Relaxed point defects in SrNb2O6 (P21/c)

Each is one defect in a periodic cell, named by the atoms that it adds and removes. Nearby atoms may have rearranged, and its site needn't be the most stable one. Unless it was free, the lattice is the bulk crystal's, which may come from another functional.

One interstitial Ni atom (Nb16NiO48Sr8, charge +1, atomic moments summing to 1 μB), relaxed in HSE06:
73
Lattice="7.717 -5.6007 0.0029 7.717 5.6007 0.0029 -0.0649 0 11.0457" pbc="T T T"
O 7.484 -4.042 0.3
O 4.231 1.561 0.314
O 7.311 1.565 0.332
O 11.799 1.562 0.298
Sr 1.973 0.226 0.437
Sr 9.584 0.22 0.446
O 5.804 -2.007 1.404
O 5.764 3.815 1.442
Nb 11.718 -2.458 1.531
O 9.666 -2.982 1.63
Nb 7.812 -2.656 1.599
Nb 4.047 -2.599 1.578
O 9.617 2.603 1.631
Nb 7.831 3.079 1.565
Ni 5.775 1.352 1.743
O 3.422 -0.807 2.348
O 8.094 -0.768 2.352
O 11.099 -0.741 2.38
O 8.117 4.871 2.368
O 4.3 1.948 3.095
O 7.213 1.987 3.104
O 7.317 -3.543 3.207
O 11.951 2.034 3.199
O 5.754 -0.243 3.913
O 13.457 -0.177 3.916
Nb 7.599 0.14 3.945
Nb 3.638 0.201 3.94
Nb 7.57 -5.42 3.974
Nb 11.349 0.241 3.985
O 1.891 0.816 4.109
O 9.578 0.838 4.122
Sr 5.75 -2.595 5.119
Sr 5.746 3.013 5.108
O 3.558 -1.231 5.259
O 7.95 -1.234 5.269
O 11.271 -1.218 5.256
O 7.935 4.372 5.252
O 7.42 -4.368 5.816
O 4.089 1.238 5.786
O 7.408 1.231 5.797
O 11.79 1.247 5.824
Sr 9.608 -2.999 5.96
Sr 9.602 2.615 5.975
O 5.757 -0.793 6.977
O 13.475 -0.784 6.962
Nb 3.98 -0.205 7.065
Nb 7.777 -0.158 7.095
Nb 11.706 -0.198 7.108
O 1.898 0.189 7.145
Nb 7.772 5.441 7.126
O 9.607 0.204 7.156
O 3.407 -2.011 7.89
O 8.05 -2.035 7.88
O 11.121 -2.022 7.876
O 8.036 3.552 7.874
O 7.313 -4.866 8.731
O 4.199 0.807 8.68
O 7.275 0.782 8.705
O 11.887 0.771 8.722
O 5.724 -2.68 9.428
Nb 3.648 2.584 9.447
Nb 7.536 2.626 9.444
O 5.708 3.046 9.419
Nb 7.587 -2.975 9.464
Nb 11.312 2.583 9.482
O 9.596 -3.605 9.649
O 9.533 2.002 9.659
Sr 5.714 -0.32 10.397
Sr 13.437 -0.144 10.595
O 3.534 -1.574 10.763
O 7.909 -1.581 10.762
O 11.222 -1.574 10.786
O 7.926 4.012 10.795

One interstitial Ni atom (Nb16NiO48Sr8), loosely relaxed in HSE06:
73
Lattice="7.717 -5.6007 0.0029 7.717 5.6007 0.0029 -0.0649 0 11.0457" pbc="T T T"
O 7.418 -4.053 0.223
Sr 9.629 0.273 0.229
O 4.149 1.544 0.21
O 7.466 1.577 0.252
O 11.813 1.581 0.254
Sr 1.911 0.185 0.392
O 5.764 -2.025 1.388
O 5.821 3.557 1.385
O 9.641 -3.242 1.627
Nb 3.937 -2.622 1.572
Nb 7.679 -2.648 1.565
Nb 11.695 -2.642 1.553
O 9.646 2.613 1.592
Nb 7.73 2.961 1.581
O 3.442 -0.768 2.317
O 8.012 -0.699 2.333
O 11.33 -0.692 2.319
O 8.084 4.844 2.322
Ni 9.683 -1.617 2.453
O 7.272 -3.559 3.183
O 4.291 2.001 3.168
O 7.312 2.074 3.198
O 11.962 2.059 3.189
Nb 7.603 -5.435 3.912
O 5.758 -0.188 3.915
O 13.478 -0.177 3.925
Nb 3.655 0.219 3.914
Nb 7.583 0.201 3.992
Nb 11.382 0.25 3.998
O 1.888 0.811 4.1
O 9.605 0.863 4.11
Sr 5.764 -2.584 5.095
Sr 5.751 3.029 5.088
O 3.573 -1.212 5.224
O 11.27 -1.218 5.246
O 7.95 4.388 5.235
O 7.966 -1.214 5.253
O 7.427 -4.351 5.796
O 7.414 1.244 5.814
O 11.809 1.242 5.804
O 4.088 1.258 5.784
Sr 9.614 -2.997 5.962
Sr 9.611 2.633 5.96
O 5.775 -0.779 6.929
O 13.477 -0.78 6.937
Nb 4.002 -0.18 7.06
Nb 7.778 -0.156 7.138
Nb 11.709 -0.205 7.123
O 1.903 0.211 7.138
Nb 7.774 5.462 7.088
O 9.618 0.216 7.152
O 3.428 -2 7.818
O 8.044 3.572 7.825
O 8.058 -2.026 7.86
O 11.128 -2.003 7.862
O 7.265 -4.841 8.691
O 4.224 0.791 8.674
O 7.294 0.76 8.726
O 11.919 0.786 8.714
Nb 7.57 -2.984 9.448
O 5.721 -2.579 9.388
Nb 11.373 2.647 9.438
Nb 7.568 2.677 9.433
O 5.717 3.023 9.389
Nb 3.639 2.577 9.46
O 9.569 -3.599 9.586
O 9.579 2.059 9.554
Sr 5.729 -0.204 10.61
Sr 13.417 -0.213 10.634
O 3.532 -1.55 10.732
O 7.907 4.041 10.741
O 7.927 -1.597 10.77
O 11.224 -1.592 10.77
